Relaxed structures from a DFT study of Hf on W's site beside a vacancy of Se in free-standing monolayer 2H-WSe2

They can include metastable forms and reference structures, such as a clean host or a free molecule. Learned potentials proposed many of the starting structures, and made any amorphous part.

A slab (HfSe71W35, charge +2, net moment 2 μB), relaxed in r2SCAN+rVV10:
107
Lattice="19.7951 0 0 -9.8975 17.143 0 0 0 19" pbc="T T F"
Se 3.318 1.921 7.817
Se 16.481 1.916 7.821
Se 0.003 2.004 7.755
Se -1.685 4.824 7.775
Se 1.685 4.814 7.784
Se -8.182 16.131 7.824
Se 8.181 16.136 7.835
Se 6.608 1.918 7.887
Se 9.898 1.912 7.9
Se 13.187 1.917 7.889
Se 4.962 4.767 7.886
Se 8.251 4.768 7.907
Se 11.545 4.768 7.907
Se 14.835 4.769 7.883
Se -3.311 7.633 7.882
Se 0.002 7.639 7.865
Se 3.31 7.632 7.877
Se 6.605 7.623 7.898
Se 9.899 7.617 7.912
Se 13.19 7.621 7.9
Se -4.945 10.467 7.9
Se -1.652 10.484 7.883
Se 1.649 10.486 7.883
Se 4.946 10.467 7.899
Se 8.247 10.468 7.907
Se 11.548 10.469 7.906
Se -6.569 13.297 7.877
Se -3.29 13.333 7.896
Se 0 13.333 7.888
Se 3.286 13.33 7.895
Se 6.568 13.299 7.875
Se 9.899 13.33 7.906
Se -4.914 16.184 7.87
Se -1.642 16.194 7.892
Se 1.638 16.196 7.892
Se 4.906 16.179 7.864
W 1.646 2.933 9.413
W -1.635 2.953 9.4
W 3.328 0.024 9.505
W 16.451 0.007 9.506
Hf 0.02 0.062 9.469
W 4.926 2.851 9.536
W 14.871 2.856 9.536
W -3.286 5.713 9.534
W -0.002 5.682 9.484
W 3.287 5.721 9.535
W -1.65 8.575 9.543
W 1.655 8.575 9.541
W -8.189 14.248 9.549
W 8.189 14.246 9.549
W 6.602 0.011 9.551
W 9.895 0.006 9.565
W 13.193 0.006 9.551
W 8.248 2.859 9.569
W 11.547 2.861 9.569
W 6.595 5.725 9.568
W 9.898 5.714 9.578
W 13.203 5.72 9.567
W 4.947 8.562 9.564
W 8.245 8.568 9.577
W 11.551 8.571 9.577
W 14.844 8.564 9.566
W -6.59 11.421 9.569
W -3.294 11.426 9.562
W -0.003 11.427 9.556
W 3.294 11.423 9.561
W 6.59 11.424 9.568
W 9.897 11.427 9.571
W -4.951 14.286 9.554
W -1.639 14.288 9.56
W 1.638 14.29 9.56
W 4.946 14.286 9.552
Se 16.621 1.924 11.142
Se 3.18 1.927 11.157
Se 6.572 1.912 11.221
Se 9.898 1.906 11.239
Se 13.224 1.911 11.218
Se -1.607 4.724 11.171
Se 1.612 4.726 11.166
Se 4.928 4.754 11.208
Se 8.239 4.762 11.239
Se 11.556 4.763 11.239
Se 14.87 4.753 11.211
Se -3.284 7.606 11.215
Se 0.002 7.583 11.18
Se 3.283 7.607 11.218
Se 6.591 7.619 11.243
Se 9.899 7.617 11.245
Se 13.203 7.616 11.244
Se -4.937 10.467 11.234
Se -1.645 10.467 11.225
Se 1.644 10.468 11.223
Se 4.938 10.467 11.232
Se 8.244 10.477 11.24
Se 11.55 10.478 11.241
Se -6.574 13.321 11.24
Se -3.295 13.339 11.224
Se 0 13.329 11.23
Se 3.293 13.336 11.222
Se 6.573 13.322 11.239
Se 9.898 13.355 11.208
Se -8.204 16.2 11.201
Se -4.951 16.211 11.205
Se -1.655 16.196 11.227
Se 1.651 16.197 11.227
Se 4.943 16.205 11.21
Se 8.204 16.201 11.189

A slab (HfSe71W35, charge +2, net moment 4 μB), relaxed in r2SCAN+rVV10:
107
Lattice="19.7951 0 0 -9.8975 17.143 0 0 0 19" pbc="T T F"
Se 3.321 1.913 7.805
Se 16.475 1.913 7.805
Se -0.001 2.016 7.76
Se -1.688 4.826 7.759
Se 1.688 4.824 7.76
Se -8.178 16.133 7.822
Se 8.177 16.132 7.822
Se 6.61 1.916 7.878
Se 9.898 1.914 7.89
Se 13.185 1.916 7.877
Se 4.963 4.772 7.873
Se 8.254 4.767 7.899
Se 11.541 4.768 7.899
Se 14.831 4.773 7.871
Se -3.315 7.635 7.869
Se 0 7.642 7.856
Se 3.315 7.635 7.87
Se 6.605 7.622 7.893
Se 9.897 7.62 7.906
Se 13.189 7.623 7.893
Se -4.946 10.469 7.891
Se -1.65 10.485 7.875
Se 1.65 10.485 7.876
Se 4.946 10.469 7.892
Se 8.248 10.468 7.902
Se 11.546 10.468 7.902
Se -6.569 13.297 7.872
Se -3.289 13.328 7.887
Se 0 13.334 7.881
Se 3.289 13.328 7.888
Se 6.568 13.295 7.873
Se 9.897 13.329 7.896
Se -4.903 16.18 7.857
Se -1.636 16.193 7.885
Se 1.637 16.193 7.885
Se 4.903 16.179 7.856
W -1.655 2.96 9.393
W 1.656 2.957 9.394
W 3.342 0.009 9.497
W 6.606 0.008 9.542
W 13.19 0.008 9.541
W 16.452 0.008 9.496
Hf -0.001 0.05 9.458
W 4.927 2.854 9.524
W 14.868 2.856 9.523
W -3.285 5.716 9.519
W 0 5.679 9.468
W 3.284 5.714 9.52
W -1.655 8.574 9.531
W 1.654 8.573 9.532
W 0 11.429 9.548
W -8.196 14.248 9.54
W 8.195 14.248 9.54
W -4.945 14.287 9.545
W 4.945 14.288 9.546
W 9.898 0.011 9.557
W 8.248 2.858 9.56
W 11.547 2.859 9.56
W 6.596 5.72 9.559
W 9.897 5.718 9.572
W 13.199 5.721 9.558
W 4.95 8.567 9.558
W 8.244 8.568 9.572
W 11.55 8.568 9.572
W 14.844 8.567 9.557
W -6.59 11.419 9.563
W -3.293 11.423 9.555
W 3.292 11.422 9.555
W 6.59 11.418 9.563
W 9.897 11.431 9.566
W -1.641 14.286 9.553
W 1.641 14.286 9.553
Se 3.188 1.922 11.134
Se 16.606 1.923 11.133
Se 6.572 1.912 11.209
Se 9.898 1.909 11.231
Se 13.224 1.912 11.208
Se -1.609 4.726 11.159
Se 1.608 4.725 11.159
Se 4.926 4.756 11.196
Se 8.241 4.761 11.231
Se 11.554 4.761 11.231
Se 14.868 4.757 11.196
Se -3.286 7.606 11.205
Se -0.001 7.583 11.167
Se 3.285 7.605 11.206
Se 6.59 7.615 11.236
Se 9.897 7.619 11.241
Se 13.205 7.616 11.235
Se -4.937 10.468 11.228
Se -1.643 10.464 11.216
Se 1.642 10.465 11.216
Se 4.937 10.467 11.229
Se 8.246 10.477 11.235
Se 11.549 10.477 11.235
Se -6.574 13.322 11.229
Se -3.295 13.335 11.217
Se 0 13.33 11.223
Se 3.295 13.335 11.217
Se 6.573 13.321 11.229
Se 9.897 13.356 11.203
Se -8.2 16.201 11.183
Se -4.941 16.207 11.201
Se -1.649 16.196 11.218
Se 1.65 16.196 11.218
Se 4.941 16.207 11.201
Se 8.2 16.2 11.183

A slab (HfSe71W35, charge +2), relaxed in r2SCAN+rVV10:
107
Lattice="19.7951 0 0 -9.8975 17.143 0 0 0 19" pbc="T T F"
Se -0.001 1.995 7.665
Se 3.293 1.931 7.913
Se 16.502 1.929 7.91
Se -1.671 4.803 7.861
Se 1.672 4.798 7.865
Se -0.001 7.646 7.928
Se 6.606 1.914 7.972
Se 9.897 1.912 7.994
Se 13.189 1.915 7.972
Se 4.961 4.761 7.969
Se 8.249 4.766 7.994
Se 11.547 4.766 7.995
Se 14.834 4.76 7.969
Se -3.307 7.628 7.955
Se 3.306 7.628 7.954
Se 6.606 7.619 7.981
Se 9.897 7.615 8.004
Se 13.189 7.619 7.98
Se -4.947 10.462 7.988
Se -1.653 10.488 7.96
Se 1.652 10.487 7.96
Se 4.946 10.462 7.987
Se 8.25 10.474 7.992
Se 11.544 10.474 7.993
Se -6.561 13.296 7.956
Se -3.287 13.335 7.979
Se -0.001 13.334 7.973
Se 3.285 13.335 7.978
Se 6.56 13.295 7.955
Se 9.897 13.356 8.002
Se -8.196 16.147 7.951
Se 8.195 16.148 7.951
Se -4.917 16.186 7.957
Se -1.642 16.198 7.977
Se 1.641 16.197 7.977
Se 4.913 16.184 7.955
W -1.561 2.899 9.476
W 1.558 2.892 9.482
W 0.001 5.698 9.547
W 3.326 0.022 9.595
W 6.602 0.01 9.639
W 13.193 0.01 9.639
W 16.463 0.019 9.593
Hf 0.003 0.255 9.563
W 4.927 2.848 9.62
W 14.872 2.846 9.619
W -3.284 5.711 9.608
W 3.284 5.714 9.608
W 4.946 8.548 9.646
W 14.848 8.549 9.646
W -1.648 8.576 9.616
W 1.648 8.574 9.616
W -3.291 11.427 9.644
W -0.001 11.422 9.635
W 3.29 11.428 9.643
W -8.161 14.248 9.641
W 8.159 14.248 9.64
W -4.948 14.283 9.639
W -1.639 14.293 9.645
W 1.638 14.292 9.644
W 4.948 14.283 9.638
W 9.897 -0.001 9.653
W 8.239 2.861 9.658
W 11.555 2.859 9.658
W 6.592 5.722 9.653
W 9.898 5.706 9.666
W 13.204 5.724 9.653
W 8.239 8.574 9.663
W 11.555 8.573 9.663
W -6.596 11.426 9.654
W 6.595 11.425 9.653
W 9.897 11.44 9.659
Se 3.141 1.943 11.225
Se 16.659 1.94 11.223
Se -1.586 4.706 11.229
Se 1.587 4.706 11.229
Se 6.566 1.909 11.313
Se 9.897 1.906 11.323
Se 13.23 1.91 11.312
Se 4.917 4.75 11.291
Se 14.878 4.748 11.29
Se 8.235 4.763 11.328
Se 11.561 4.762 11.327
Se -3.273 7.597 11.294
Se 0 7.582 11.254
Se 3.273 7.598 11.295
Se 6.588 7.615 11.33
Se 9.897 7.617 11.327
Se 13.207 7.615 11.331
Se -4.935 10.459 11.31
Se -1.645 10.464 11.304
Se 1.645 10.463 11.303
Se 4.934 10.459 11.309
Se 8.245 10.482 11.327
Se 11.549 10.481 11.327
Se -6.56 13.315 11.335
Se -3.29 13.338 11.308
Se -0.001 13.325 11.311
Se 3.289 13.338 11.307
Se 6.559 13.314 11.334
Se 9.897 13.375 11.289
Se -8.217 16.209 11.254
Se -4.951 16.209 11.293
Se -1.655 16.196 11.317
Se 1.654 16.196 11.316
Se 4.948 16.208 11.294
Se 8.215 16.209 11.252

A slab (HfSe71W35, charge +2, net moment 6 μB), relaxed in r2SCAN+rVV10:
107
Lattice="19.7951 0 0 -9.8975 17.143 0 0 0 19" pbc="T T F"
Se -1.68 4.859 7.743
Se 1.678 4.859 7.747
Se 3.368 1.874 7.779
Se 16.426 1.875 7.781
Se -0.002 2.019 7.804
Se 0 7.655 7.847
Se 6.625 1.908 7.873
Se 9.898 1.904 7.886
Se 13.171 1.908 7.874
Se 4.966 4.773 7.851
Se 8.254 4.769 7.886
Se 11.54 4.769 7.885
Se 14.827 4.774 7.852
Se -3.314 7.649 7.865
Se 3.314 7.649 7.865
Se 6.607 7.629 7.894
Se 9.897 7.624 7.906
Se 13.186 7.629 7.894
Se -4.952 10.478 7.902
Se -1.652 10.487 7.885
Se 1.652 10.488 7.886
Se 4.951 10.478 7.902
Se 8.249 10.481 7.913
Se 11.545 10.481 7.912
Se -6.578 13.308 7.887
Se -3.288 13.327 7.898
Se 0 13.33 7.894
Se 3.289 13.327 7.9
Se 6.578 13.307 7.889
Se 9.897 13.338 7.924
Se -8.188 16.142 7.862
Se 8.187 16.141 7.863
Se -4.894 16.161 7.865
Se -1.633 16.185 7.881
Se 1.634 16.185 7.881
Se 4.896 16.162 7.867
W 1.756 2.951 9.354
W 18.036 2.956 9.356
Hf -0.001 0.073 9.521
W 4.938 2.854 9.509
W 14.857 2.856 9.511
W -3.3 5.721 9.502
W -0.004 5.715 9.468
W 3.301 5.723 9.502
W 6.592 5.711 9.547
W 13.199 5.713 9.547
W -1.646 8.571 9.536
W 1.646 8.57 9.536
W -6.527 17.135 9.512
W -3.278 17.14 9.543
W 3.279 17.14 9.544
W 6.529 17.138 9.514
W 9.898 -0.002 9.556
W 8.255 2.865 9.552
W 11.54 2.865 9.552
W 9.897 5.711 9.563
W -4.949 8.569 9.558
W 4.948 8.568 9.559
W 8.247 8.574 9.574
W 11.547 8.576 9.574
W -6.594 11.431 9.577
W -3.294 11.425 9.565
W 0 11.423 9.559
W 3.295 11.424 9.566
W 6.592 11.431 9.578
W 9.898 11.43 9.584
W -8.196 14.249 9.572
W 8.197 14.249 9.573
W -4.942 14.277 9.561
W -1.641 14.292 9.561
W 1.641 14.292 9.562
W 4.944 14.278 9.563
Se 3.221 1.911 11.14
Se 16.573 1.913 11.144
Se -1.624 4.712 11.137
Se 1.622 4.711 11.132
Se 6.58 1.916 11.199
Se 9.897 1.907 11.223
Se 13.214 1.917 11.2
Se 4.923 4.752 11.188
Se 8.238 4.762 11.224
Se 11.555 4.762 11.225
Se 14.869 4.755 11.187
Se -3.285 7.599 11.203
Se -0.001 7.585 11.182
Se 3.285 7.598 11.204
Se 6.591 7.608 11.228
Se 9.897 7.612 11.237
Se 13.203 7.609 11.228
Se -4.939 10.464 11.235
Se -1.645 10.46 11.224
Se 1.645 10.46 11.224
Se 4.939 10.463 11.237
Se 8.243 10.475 11.248
Se 11.552 10.476 11.248
Se -3.288 13.332 11.23
Se 0 13.328 11.229
Se 3.288 13.333 11.23
Se 9.898 13.353 11.233
Se -8.181 16.207 11.219
Se -4.92 16.197 11.213
Se -1.645 16.197 11.228
Se 1.645 16.197 11.229
Se 4.92 16.198 11.214
Se 8.183 16.206 11.221
Se -6.57 13.323 11.255
Se 6.571 13.323 11.257

A slab (HfSe71W35, net moment 2 μB), relaxed in r2SCAN+rVV10:
107
Lattice="19.7951 0 0 -9.8975 17.143 0 0 0 19" pbc="T T F"
Se 0.002 1.993 7.689
Se 1.666 4.819 7.839
Se 3.288 1.909 7.902
Se 16.498 1.931 7.905
Se -1.677 4.787 7.865
Se 4.954 4.764 7.949
Se -3.31 7.627 7.947
Se 3.306 7.629 7.948
Se -0.005 7.653 7.92
Se 8.208 16.148 7.914
Se -8.199 16.152 7.933
Se -4.904 16.175 7.932
Se 6.598 1.912 7.959
Se 9.899 1.913 7.977
Se 13.196 1.914 7.966
Se 8.248 4.762 7.98
Se 11.543 4.764 7.979
Se 14.835 4.768 7.956
Se 6.6 7.619 7.971
Se 9.896 7.616 7.985
Se 13.192 7.618 7.974
Se -4.946 10.468 7.971
Se -1.651 10.487 7.954
Se 1.651 10.49 7.953
Se 4.946 10.472 7.972
Se 8.247 10.47 7.979
Se 11.545 10.471 7.981
Se -6.573 13.303 7.952
Se -3.29 13.331 7.967
Se 0.003 13.339 7.963
Se 3.294 13.338 7.967
Se 6.574 13.309 7.957
Se 9.897 13.337 7.985
Se -1.637 16.195 7.966
Se 1.645 16.197 7.965
Se 4.932 16.196 7.956
W 1.547 2.928 9.444
W -1.561 2.877 9.478
W -0.002 5.704 9.537
W 6.6 0.004 9.621
W 9.901 0.005 9.637
W 13.191 0.006 9.628
W 16.496 0.034 9.587
Hf -0.033 0.179 9.563
W 4.914 2.857 9.598
W 8.238 2.854 9.639
W 11.554 2.86 9.642
W 14.871 2.863 9.61
W -3.287 5.713 9.598
W 3.278 5.702 9.592
W 6.586 5.715 9.633
W 9.896 5.712 9.647
W 13.199 5.714 9.637
W -4.943 8.563 9.633
W -1.653 8.573 9.607
W 1.646 8.576 9.604
W 4.943 8.563 9.632
W 8.241 8.567 9.646
W 11.55 8.569 9.647
W -6.59 11.422 9.64
W -3.294 11.425 9.631
W 0 11.43 9.624
W 3.292 11.429 9.631
W 6.593 11.423 9.64
W 9.894 11.428 9.644
W -8.193 14.251 9.626
W -4.946 14.289 9.625
W -1.642 14.289 9.631
W 1.647 14.293 9.632
W 4.948 14.288 9.628
W 8.196 14.259 9.629
W -6.547 17.129 9.577
Se 3.129 1.923 11.184
Se 16.633 1.941 11.218
Se -1.587 4.7 11.215
Se 1.579 4.706 11.217
Se -0.003 7.587 11.244
Se 6.555 1.91 11.286
Se 9.896 1.908 11.304
Se 13.23 1.911 11.293
Se 4.911 4.748 11.274
Se 8.233 4.758 11.304
Se 11.554 4.761 11.309
Se 14.874 4.758 11.281
Se -3.278 7.599 11.282
Se 3.275 7.594 11.274
Se 6.584 7.612 11.306
Se 9.896 7.616 11.311
Se 13.206 7.614 11.307
Se -4.936 10.465 11.3
Se -1.644 10.465 11.287
Se 1.643 10.466 11.287
Se 4.936 10.467 11.298
Se 8.243 10.474 11.31
Se 11.549 10.477 11.308
Se -6.573 13.323 11.31
Se -3.294 13.335 11.292
Se 0.002 13.332 11.295
Se 3.296 13.339 11.295
Se 6.574 13.325 11.31
Se 9.898 13.355 11.282
Se -8.212 16.214 11.258
Se -4.94 16.203 11.285
Se -1.651 16.196 11.295
Se 1.654 16.197 11.301
Se 4.964 16.218 11.274
Se 8.222 16.206 11.279

A slab (HfSe71W35, net moment 2 μB), relaxed in r2SCAN+rVV10:
107
Lattice="19.7951 0 0 -9.8975 17.143 0 0 0 19" pbc="T T F"
Se 0 1.998 7.707
Se -1.677 4.827 7.81
Se 1.676 4.828 7.81
Se 3.293 1.912 7.873
Se 6.602 1.914 7.93
Se 9.897 1.913 7.949
Se 13.193 1.914 7.93
Se 16.502 1.912 7.873
Se 4.959 4.767 7.924
Se 14.836 4.767 7.924
Se -3.312 7.634 7.923
Se 3.312 7.634 7.923
Se 0 7.662 7.893
Se -4.947 10.47 7.942
Se -1.653 10.491 7.929
Se 1.652 10.491 7.929
Se 4.946 10.47 7.942
Se -6.588 13.307 7.94
Se -3.292 13.329 7.938
Se 0 13.338 7.936
Se 3.292 13.329 7.938
Se 6.588 13.307 7.94
Se 9.897 13.309 7.927
Se -8.181 16.139 7.858
Se 8.18 16.139 7.858
Se -4.902 16.174 7.903
Se -1.639 16.194 7.94
Se 1.639 16.194 7.94
Se 4.901 16.174 7.903
Se 8.25 4.765 7.956
Se 11.545 4.765 7.956
Se 6.603 7.62 7.951
Se 9.897 7.615 7.96
Se 13.191 7.62 7.951
Se 8.246 10.465 7.957
Se 11.549 10.465 7.957
W -1.56 2.947 9.421
W 1.559 2.947 9.421
Hf 0 0.066 9.488
W 0 5.709 9.506
W -6.556 17.13 9.539
W 6.556 17.13 9.539
W 6.599 0.007 9.593
W 9.897 0.007 9.61
W 13.196 0.007 9.593
W 4.92 2.857 9.57
W 8.24 2.855 9.614
W 11.554 2.855 9.614
W 14.875 2.857 9.57
W -3.282 5.708 9.567
W 3.281 5.708 9.567
W 6.588 5.715 9.61
W 9.897 5.713 9.625
W 13.207 5.715 9.61
W -4.945 8.569 9.609
W -1.651 8.577 9.579
W 1.65 8.577 9.579
W 4.945 8.569 9.609
W 8.247 8.564 9.624
W 11.547 8.564 9.624
W -6.586 11.416 9.613
W -3.298 11.426 9.605
W 0 11.431 9.599
W 3.297 11.426 9.605
W 6.585 11.416 9.613
W 9.897 11.428 9.615
W -4.941 14.291 9.595
W -1.646 14.286 9.605
W 1.645 14.286 9.605
W 4.941 14.291 9.595
W 8.255 14.264 9.585
W 11.54 14.264 9.586
Se 3.136 1.925 11.152
Se 16.659 1.925 11.152
Se -1.583 4.717 11.193
Se 1.583 4.717 11.193
Se 4.914 4.747 11.248
Se 14.881 4.747 11.248
Se 0 7.59 11.215
Se -8.213 16.218 11.23
Se 8.213 16.218 11.23
Se 6.556 1.91 11.259
Se 9.897 1.907 11.279
Se 13.238 1.91 11.259
Se 8.235 4.758 11.28
Se 11.559 4.758 11.28
Se -3.279 7.599 11.251
Se 3.278 7.599 11.251
Se 6.586 7.613 11.282
Se 9.897 7.615 11.293
Se 13.208 7.613 11.282
Se -4.938 10.469 11.28
Se -1.645 10.467 11.262
Se 1.645 10.467 11.262
Se 4.937 10.469 11.279
Se 8.244 10.477 11.282
Se 11.551 10.477 11.282
Se -6.598 13.337 11.259
Se -3.3 13.336 11.267
Se 0 13.332 11.271
Se 3.299 13.336 11.267
Se 6.598 13.337 11.259
Se 9.897 13.343 11.269
Se -4.948 16.206 11.25
Se -1.655 16.196 11.267
Se 1.654 16.196 11.267
Se 4.947 16.206 11.25

A slab (HfSe71W35), relaxed in r2SCAN+rVV10:
107
Lattice="19.7951 0 0 -9.8975 17.143 0 0 0 19" pbc="T T F"
Se -0.001 1.974 7.665
Se 3.301 1.931 7.915
Se 16.493 1.931 7.918
Se -1.671 4.777 7.882
Se 1.669 4.777 7.88
Se -0.001 7.641 7.933
Se 6.602 1.91 7.976
Se 9.898 1.912 7.997
Se 13.193 1.91 7.978
Se 4.96 4.767 7.967
Se 8.252 4.762 7.991
Se 11.544 4.762 7.993
Se 14.834 4.766 7.969
Se -3.306 7.621 7.959
Se 3.306 7.622 7.958
Se 6.602 7.617 7.986
Se 9.898 7.617 8.003
Se 13.193 7.616 7.987
Se -4.945 10.465 7.99
Se -1.65 10.481 7.966
Se 1.649 10.481 7.966
Se 4.944 10.465 7.989
Se 8.252 10.475 7.995
Se 11.543 10.475 7.995
Se -6.557 13.296 7.96
Se -3.288 13.332 7.98
Se 0 13.336 7.979
Se 3.287 13.332 7.98
Se 6.557 13.296 7.961
Se 9.897 13.366 8.013
Se -8.202 16.148 7.958
Se 8.2 16.148 7.959
Se -4.919 16.191 7.968
Se -1.638 16.193 7.976
Se 1.638 16.193 7.977
Se 4.918 16.191 7.97
W -1.557 2.857 9.488
W 1.556 2.857 9.487
W 3.311 0.033 9.596
W 6.616 0.002 9.639
W 13.179 0.002 9.641
W 16.483 0.033 9.598
Hf 0 0.253 9.582
W 4.929 2.861 9.621
W 14.866 2.861 9.624
W -3.286 5.707 9.61
W 0 5.698 9.552
W 3.285 5.707 9.608
W 6.596 5.713 9.649
W -1.649 8.567 9.619
W 1.648 8.567 9.618
W 4.941 8.555 9.646
W 14.854 8.555 9.647
W -3.287 11.425 9.644
W 0 11.423 9.637
W 3.287 11.425 9.644
W -8.152 14.256 9.644
W -4.943 14.279 9.641
W -1.645 14.291 9.645
W 1.645 14.291 9.646
W 4.943 14.279 9.642
W 8.151 14.255 9.645
W 8.237 2.859 9.656
W 11.558 2.859 9.657
W 9.897 5.709 9.663
W 13.198 5.713 9.651
W 8.24 8.572 9.661
W 11.554 8.572 9.661
W -6.596 11.422 9.655
W 6.595 11.422 9.654
W 9.897 11.441 9.66
W 0 17.14 9.652
Se 3.165 1.942 11.228
Se 16.63 1.943 11.23
Se -1.584 4.688 11.224
Se 1.584 4.687 11.223
Se 6.566 1.907 11.306
Se 9.897 1.907 11.316
Se 13.228 1.907 11.309
Se 4.92 4.756 11.292
Se 8.239 4.759 11.323
Se 11.555 4.759 11.325
Se 14.875 4.756 11.295
Se -3.275 7.592 11.294
Se 0 7.578 11.258
Se 3.274 7.591 11.292
Se 6.586 7.611 11.32
Se 9.897 7.618 11.323
Se 13.209 7.612 11.322
Se -4.934 10.461 11.309
Se -1.642 10.458 11.301
Se 1.641 10.458 11.301
Se 4.933 10.461 11.309
Se 8.247 10.479 11.324
Se 11.547 10.48 11.324
Se -6.554 13.313 11.334
Se -3.291 13.334 11.308
Se 0 13.327 11.307
Se 3.29 13.333 11.309
Se 6.554 13.312 11.335
Se 9.897 13.381 11.284
Se -8.216 16.207 11.263
Se -4.952 16.214 11.284
Se -1.649 16.192 11.317
Se 1.648 16.192 11.318
Se 4.951 16.213 11.286
Se 8.216 16.206 11.264

A slab (HfSe71W35, net moment 4 μB), relaxed in r2SCAN+rVV10:
107
Lattice="19.7951 0 0 -9.8975 17.143 0 0 0 19" pbc="T T F"
Se 3.358 1.882 7.796
Se 16.437 1.883 7.801
Se -0.002 2.018 7.843
Se -1.675 4.851 7.773
Se 1.673 4.851 7.771
Se -8.181 16.153 7.838
Se 8.176 16.153 7.839
Se 6.621 1.907 7.871
Se 9.899 1.907 7.882
Se 13.175 1.908 7.874
Se 4.962 4.771 7.867
Se 8.254 4.766 7.885
Se 11.542 4.767 7.887
Se 14.832 4.773 7.869
Se -3.312 7.641 7.874
Se -0.001 7.641 7.87
Se 3.312 7.64 7.871
Se 6.604 7.627 7.887
Se 9.898 7.623 7.89
Se 13.191 7.627 7.888
Se -4.947 10.476 7.888
Se -1.65 10.482 7.883
Se 1.649 10.482 7.883
Se 4.947 10.476 7.887
Se 8.248 10.478 7.898
Se 11.547 10.478 7.898
Se -6.592 13.317 7.895
Se -3.292 13.324 7.887
Se 0 13.329 7.884
Se 3.291 13.325 7.888
Se 6.591 13.317 7.896
Se 9.896 13.332 7.891
Se -4.898 16.168 7.86
Se -1.636 16.186 7.882
Se 1.637 16.186 7.883
Se 4.898 16.169 7.864
W 1.751 2.948 9.386
W 18.043 2.949 9.391
Hf -0.002 0.014 9.504
W 6.612 0.002 9.54
W 13.182 0.003 9.542
W 4.944 2.847 9.517
W 14.849 2.849 9.521
W 8.254 2.858 9.548
W -3.294 5.722 9.518
W -0.001 5.697 9.492
W 3.293 5.721 9.515
W 6.599 5.718 9.544
W 13.196 5.719 9.546
W -1.654 8.575 9.541
W 1.654 8.574 9.54
W -4.936 14.286 9.55
W -6.531 17.134 9.513
W 6.531 17.135 9.517
W 9.898 0.004 9.55
W 11.542 2.858 9.55
W 9.897 5.719 9.554
W -4.95 8.574 9.553
W 4.95 8.574 9.552
W 8.251 8.571 9.558
W 11.544 8.571 9.558
W -6.586 11.419 9.56
W -3.297 11.424 9.555
W 0 11.428 9.552
W 3.296 11.423 9.555
W 6.586 11.418 9.56
W 9.897 11.436 9.563
W -1.643 14.281 9.552
W 1.643 14.282 9.552
W 4.935 14.285 9.551
W 8.246 14.272 9.556
W 11.547 14.271 9.555
Se 3.233 1.906 11.151
Se 6.587 1.911 11.202
Se 9.897 1.907 11.219
Se 13.208 1.912 11.205
Se 16.561 1.907 11.156
Se -1.629 4.717 11.162
Se 1.629 4.714 11.159
Se 4.935 4.754 11.185
Se 8.245 4.763 11.214
Se 11.55 4.764 11.215
Se 14.86 4.757 11.189
Se -3.293 7.607 11.206
Se 0 7.591 11.182
Se 3.293 7.605 11.204
Se 6.596 7.615 11.217
Se 9.897 7.618 11.225
Se 13.198 7.617 11.219
Se -4.941 10.47 11.226
Se -1.646 10.468 11.217
Se 1.646 10.467 11.216
Se 4.94 10.469 11.225
Se 8.245 10.475 11.224
Se 11.549 10.476 11.224
Se -6.59 13.33 11.217
Se -3.293 13.33 11.218
Se 0 13.33 11.22
Se 3.292 13.329 11.219
Se 6.589 13.329 11.218
Se 9.897 13.342 11.229
Se -8.185 16.211 11.221
Se -4.921 16.193 11.211
Se -1.645 16.192 11.213
Se 1.644 16.192 11.214
Se 4.919 16.193 11.212
Se 8.184 16.21 11.225
